Relaxed structures from a DFT study of SiH3CH3 adsorbed on Si-terminated NbSi2(10-12)

They can include metastable forms and reference structures, such as a clean host or a free molecule. Learned potentials proposed many of the starting structures, and made any amorphous part.

A slab (CH6Nb27Si61), relaxed in rev-vdW-DF2 with the first 45 atoms held:
95
Lattice="14.3393 0 0 -4.658 10.7008 0 0 0 25" pbc="T T F"
Si 10.837 1.617 6
Si 6.56 2.243 6.037
Si -0.275 5.184 6
Si 9.787 5.81 6.037
Si 2.952 8.751 6
Si -1.325 9.377 6.037
Si 13.782 0.504 6.487
Si 2.67 4.071 6.487
Si 5.897 7.638 6.487
Nb 8.364 0.541 6.881
Si 4.105 1.081 6.863
Nb 11.592 4.108 6.881
Si 7.332 4.648 6.863
Nb 0.479 7.674 6.881
Si 10.559 8.215 6.863
Nb 0.284 2.986 7.313
Nb 3.511 6.553 7.313
Nb 6.738 10.12 7.313
Nb 1.702 0.082 7.744
Nb 4.929 3.648 7.744
Nb 8.156 7.215 7.744
Si 9.119 3.031 7.763
Si -1.993 6.598 7.763
Si 1.234 10.165 7.763
Si 12.238 1.901 8.138
Si 1.126 5.468 8.138
Si 4.353 9.035 8.138
Si 6.803 2.023 8.588
Si 2.526 2.649 8.626
Si 10.03 5.59 8.588
Si 5.753 6.216 8.626
Si -1.082 9.157 8.588
Si 8.981 9.783 8.626
Si 9.748 0.911 9.076
Si -1.364 4.478 9.076
Si 1.863 8.045 9.076
Nb 4.331 0.947 9.47
Si 0.071 1.487 9.451
Nb 7.558 4.514 9.47
Si 3.298 5.054 9.451
Nb 10.785 8.081 9.47
Si 6.525 8.621 9.451
Nb 10.589 3.393 9.901
Nb -0.523 6.96 9.901
Nb 2.704 10.526 9.901
Nb 12.004 0.491 10.311
Nb 0.892 4.066 10.305
Si 8.309 6.997 10.325
Nb 4.124 7.632 10.317
Si -2.808 10.554 10.318
Si 5.106 3.434 10.351
Si 11.445 5.877 10.701
Si 0.334 9.439 10.709
Si 8.216 2.303 10.75
Si 2.71 2.419 11.196
Si 12.843 3.068 11.171
Si 5.94 5.965 11.246
Si 1.721 6.639 11.184
Si 4.949 10.207 11.18
Si 9.181 9.563 11.258
Si 5.705 1.33 11.699
Si 8.943 4.899 11.685
Si -2.184 8.463 11.711
Nb 0.307 1.379 12.036
Nb 3.517 4.953 12.036
Nb 6.755 8.516 12.04
Si 10.49 1.873 12.2
Si -0.641 5.463 12.206
Si 2.591 9.014 12.209
Nb 3.349 0.212 12.401
Nb 9.812 7.338 12.416
Nb 6.596 3.749 12.552
Si 1.163 3.78 12.94
Nb 11.219 4.465 12.854
Nb 0.073 8.007 12.859
Si 12.282 0.234 12.95
Nb 7.951 0.908 12.971
Si 4.373 7.329 12.967
Si 4.086 2.65 13.171
Si 7.428 6.245 13.169
Si -3.69 9.769 13.219
Si 0.996 10.365 13.529
Si 12.834 2.619 13.572
Si 9.054 3.332 13.559
Si 1.653 6.138 13.581
Si -2.187 6.864 13.599
Si 4.904 9.679 13.562
H 6.287 3.966 14.422
H 7.923 1.161 14.873
Si 6.963 2.522 15.008
H 4.808 1.426 15.82
H 7.981 3.24 15.864
C 5.652 1.977 16.254
H 5.261 2.871 16.765
H 6.142 1.335 17.003

A slab (CH6Nb27Si61), relaxed in rev-vdW-DF2 with the first 45 atoms held:
95
Lattice="14.3393 0 0 -4.658 10.7008 0 0 0 25" pbc="T T F"
Si 10.837 1.617 6
Si 6.56 2.243 6.037
Si -0.275 5.184 6
Si 9.787 5.81 6.037
Si 2.952 8.751 6
Si -1.325 9.377 6.037
Si 13.782 0.504 6.487
Si 2.67 4.071 6.487
Si 5.897 7.638 6.487
Nb 8.364 0.541 6.881
Si 4.105 1.081 6.863
Nb 11.592 4.108 6.881
Si 7.332 4.648 6.863
Nb 0.479 7.674 6.881
Si 10.559 8.215 6.863
Nb 0.284 2.986 7.313
Nb 3.511 6.553 7.313
Nb 6.738 10.12 7.313
Nb 1.702 0.082 7.744
Nb 4.929 3.648 7.744
Nb 8.156 7.215 7.744
Si 9.119 3.031 7.763
Si -1.993 6.598 7.763
Si 1.234 10.165 7.763
Si 12.238 1.901 8.138
Si 1.126 5.468 8.138
Si 4.353 9.035 8.138
Si 6.803 2.023 8.588
Si 2.526 2.649 8.626
Si 10.03 5.59 8.588
Si 5.753 6.216 8.626
Si -1.082 9.157 8.588
Si 8.981 9.783 8.626
Si 9.748 0.911 9.076
Si -1.364 4.478 9.076
Si 1.863 8.045 9.076
Nb 4.331 0.947 9.47
Si 0.071 1.487 9.451
Nb 7.558 4.514 9.47
Si 3.298 5.054 9.451
Nb 10.785 8.081 9.47
Si 6.525 8.621 9.451
Nb 10.589 3.393 9.901
Nb -0.523 6.96 9.901
Nb 2.704 10.526 9.901
Nb 12.008 0.496 10.315
Si 5.079 3.424 10.32
Nb 0.893 4.062 10.312
Si 8.311 6.995 10.318
Nb 4.12 7.628 10.31
Si -2.796 10.568 10.318
Si 8.217 2.302 10.71
Si 11.448 5.88 10.73
Si 0.335 9.439 10.707
Si 12.839 3.079 11.165
Si 5.955 6.001 11.247
Si 1.724 6.635 11.181
Si 9.182 9.569 11.249
Si 4.951 10.197 11.182
Si 2.731 2.435 11.257
Si 5.705 1.329 11.716
Si 8.951 4.906 11.709
Si -2.17 8.48 11.682
Nb 0.315 1.379 12.033
Nb 3.537 4.951 12.04
Nb 6.766 8.514 12.036
Si 10.47 1.878 12.207
Si -0.648 5.471 12.213
Si 2.576 9.03 12.212
Nb 3.359 0.209 12.407
Nb 6.582 3.779 12.399
Nb 9.809 7.353 12.405
Nb 7.965 0.869 12.864
Si 1.16 3.801 12.945
Nb 11.214 4.448 12.935
Si 4.393 7.349 12.946
Nb 0.077 8.023 12.864
Si 12.269 0.181 12.958
Si 4.195 2.635 13.217
Si 7.423 6.202 13.204
Si -3.685 9.772 13.206
Si 12.816 2.524 13.515
Si 8.872 3.249 13.528
Si 1.704 6.181 13.579
Si -2.192 6.92 13.574
Si 4.903 9.709 13.578
Si 1.029 10.428 13.606
H 10.704 4.411 14.783
H -1.063 5.09 15.649
Si 11.859 4.677 15.878
H 11.855 3.335 16.538
H 10.945 6.923 16.483
C 10.953 5.926 16.947
H 9.911 5.613 17.106
H 11.446 6.005 17.928
